Relaxed structures: P63/mmc Cr2AlC(0001) on Pm-3m CuAu3(111)

4 cells of Cr2AlC(0001) on 1 of CuAu3(111), with [2-1-10] along [10-1]; the film is strained by +0.1% and +0.1% in the plane and −0.3% along its normal. The learned potential PET-MAD placed the film on the substrate, for up to three pairs of terminations. DFT then relaxed up to 6 Å on each side of the interface, with the rest of the substrate held and the rest of the film rigid, and the same atoms of each slab alone.

The interface (8 Al, 15 Au, 8 C, 16 Cr and 5 Cu atoms), relaxed in r2SCAN+rVV10:
52
Lattice="5.6551 0 0 -2.8276 4.8975 0 0 0 35.84" pbc="T T F"
Au 1.398 0.812 6.891
Au 4.26 0.805 6.89
Au 2.833 3.287 6.891
Cu 0.002 3.27 7.069
Cu 5.649 0.004 9.242
Au 2.827 0.01 9.27
Au 1.422 2.447 9.268
Au 4.235 2.446 9.27
Au 0 1.633 11.569
Cu 2.827 1.633 11.569
Au -1.414 4.081 11.569
Au 1.414 4.081 11.569
Au 1.407 0.817 13.862
Au 4.238 0.814 13.871
Cu -0.006 3.264 13.852
Au 2.82 3.265 13.862
Cu 5.638 0.002 16.232
Au 1.38 2.461 16.161
Au 4.232 2.461 16.163
Au -0.021 4.888 16.162
Cr -0.011 1.644 18.373
Cr 2.814 1.631 18.385
Cr -1.409 4.069 18.376
Cr 1.39 4.071 18.373
C 1.401 0.81 19.391
C 4.235 0.811 19.391
C -0.008 3.26 19.425
C 2.819 3.266 19.391
Cr 2.817 0.002 20.467
Cr 1.409 2.443 20.467
Cr 4.226 2.443 20.467
Cr 2.818 4.894 20.454
Al -0.011 1.628 22.557
Al 2.817 1.629 22.562
Al -1.427 4.079 22.556
Al 1.404 4.079 22.557
Cr 1.4 2.447 24.633
Cr 4.228 2.447 24.633
Cr -0.014 4.896 24.633
Cr 2.814 4.896 24.633
C 1.399 0.816 25.713
C 4.226 0.816 25.713
C -0.015 3.265 25.713
C 2.813 3.265 25.713
Cr -0.015 1.631 26.77
Cr 2.813 1.631 26.77
Cr -1.429 4.08 26.77
Cr 1.399 4.08 26.77
Al 2.808 0.002 28.944
Al 5.636 0.002 28.944
Al 1.394 2.451 28.944
Al 4.222 2.451 28.944

The strained slab of P63/mmc Cr2AlC(0001) alone (8 Al, 8 C and 16 Cr atoms), relaxed in r2SCAN+rVV10:
32
Lattice="5.6551 0 0 -2.8276 4.8975 0 0 0 24" pbc="T T F"
Cr 0.002 1.615 6.737
Cr 2.83 1.614 6.737
Cr -1.411 4.063 6.737
Cr 1.416 4.063 6.737
C 1.416 0.798 7.74
C 4.243 0.798 7.741
C 0.002 3.247 7.741
C 2.83 3.247 7.74
Cr 1.413 2.432 8.827
Cr 4.241 2.432 8.827
Cr -0.001 4.881 8.827
Cr 2.827 4.881 8.827
Al 0.004 1.612 10.912
Al 2.831 1.612 10.912
Al -1.41 4.061 10.912
Al 1.417 4.061 10.912
Cr 1.415 2.428 12.993
Cr 4.243 2.428 12.993
Cr 0.002 4.877 12.993
Cr 2.829 4.877 12.993
C 1.414 0.797 14.074
C 4.242 0.797 14.074
C 0 3.246 14.074
C 2.828 3.246 14.074
Cr 0.001 1.613 15.13
Cr 2.828 1.613 15.13
Cr -1.413 4.061 15.13
Cr 1.414 4.061 15.13
Al 1.41 2.432 17.305
Al 4.237 2.432 17.305
Al -0.004 4.881 17.305
Al 2.823 4.881 17.305

The interface (8 Al, 15 Au, 8 C, 16 Cr and 5 Cu atoms), relaxed in r2SCAN+rVV10:
52
Lattice="5.6551 0 0 -2.8276 4.8975 0 0 0 35.84" pbc="T T F"
Au 1.398 0.812 6.983
Au 4.26 0.805 6.982
Au 2.833 3.287 6.983
Cu 0.002 3.27 7.161
Cu 5.649 0.004 9.335
Au 2.827 0.01 9.362
Au 1.422 2.447 9.361
Au 4.235 2.446 9.362
Au 0 1.633 11.661
Cu 2.827 1.633 11.661
Au -1.414 4.081 11.661
Au 1.414 4.081 11.661
Cu 0.003 3.263 13.939
Au 1.422 0.817 13.961
Au 4.241 0.816 13.968
Au 2.832 3.257 13.961
Au -1.401 2.451 16.335
Au 1.409 2.452 16.328
Cu -2.824 4.895 16.28
Au 0.003 4.885 16.335
Al 0.006 1.613 18.419
Al 2.835 1.628 18.445
Al -1.421 4.084 18.421
Al 1.432 4.085 18.419
Cr -2.821 4.893 20.449
Cr -1.406 2.445 20.451
Cr 1.419 2.445 20.45
Cr 0.006 4.891 20.451
C 1.42 0.813 21.516
C 4.245 0.813 21.516
C 0.005 3.261 21.517
C 2.833 3.26 21.516
Cr 0.004 1.628 22.58
Cr 2.831 1.629 22.581
Cr -1.411 4.079 22.58
Cr 1.419 4.079 22.58
Al -1.412 2.446 24.66
Al 1.416 2.446 24.66
Al -2.825 4.895 24.66
Al 0.002 4.895 24.66
Cr 0.006 1.631 26.759
Cr 2.834 1.631 26.759
Cr -1.408 4.08 26.759
Cr 1.42 4.08 26.759
C 1.418 0.815 27.852
C 4.245 0.815 27.852
C 0.004 3.264 27.852
C 2.831 3.264 27.852
Cr -1.409 2.446 28.86
Cr 1.418 2.446 28.86
Cr -2.823 4.895 28.86
Cr 0.005 4.895 28.86

The strained slab of P63/mmc Cr2AlC(0001) alone (8 Al, 8 C and 16 Cr atoms), relaxed in r2SCAN+rVV10:
32
Lattice="5.6551 0 0 -2.8276 4.8975 0 0 0 24" pbc="T T F"
Al 0.009 1.627 6.825
Al 2.838 1.625 6.825
Al -1.405 4.075 6.825
Al 1.424 4.074 6.825
Cr -1.407 2.44 8.895
Cr 1.42 2.441 8.894
Cr -2.821 4.889 8.895
Cr 0.007 4.89 8.895
C 1.42 0.808 9.962
C 4.248 0.808 9.962
C 0.007 3.257 9.962
C 2.834 3.257 9.962
Cr 0.007 1.624 11.027
Cr 2.834 1.625 11.027
Cr -1.407 4.073 11.027
Cr 1.42 4.073 11.027
Al -1.41 2.441 13.104
Al 1.418 2.441 13.104
Al -2.824 4.89 13.104
Al 0.004 4.89 13.104
Cr 0.008 1.626 15.203
Cr 2.835 1.626 15.203
Cr -1.406 4.075 15.203
Cr 1.422 4.075 15.203
C 1.419 0.81 16.296
C 4.247 0.81 16.296
C 0.006 3.259 16.296
C 2.833 3.259 16.296
Cr -1.407 2.442 17.304
Cr 1.42 2.442 17.304
Cr -2.821 4.89 17.304
Cr 0.006 4.89 17.304
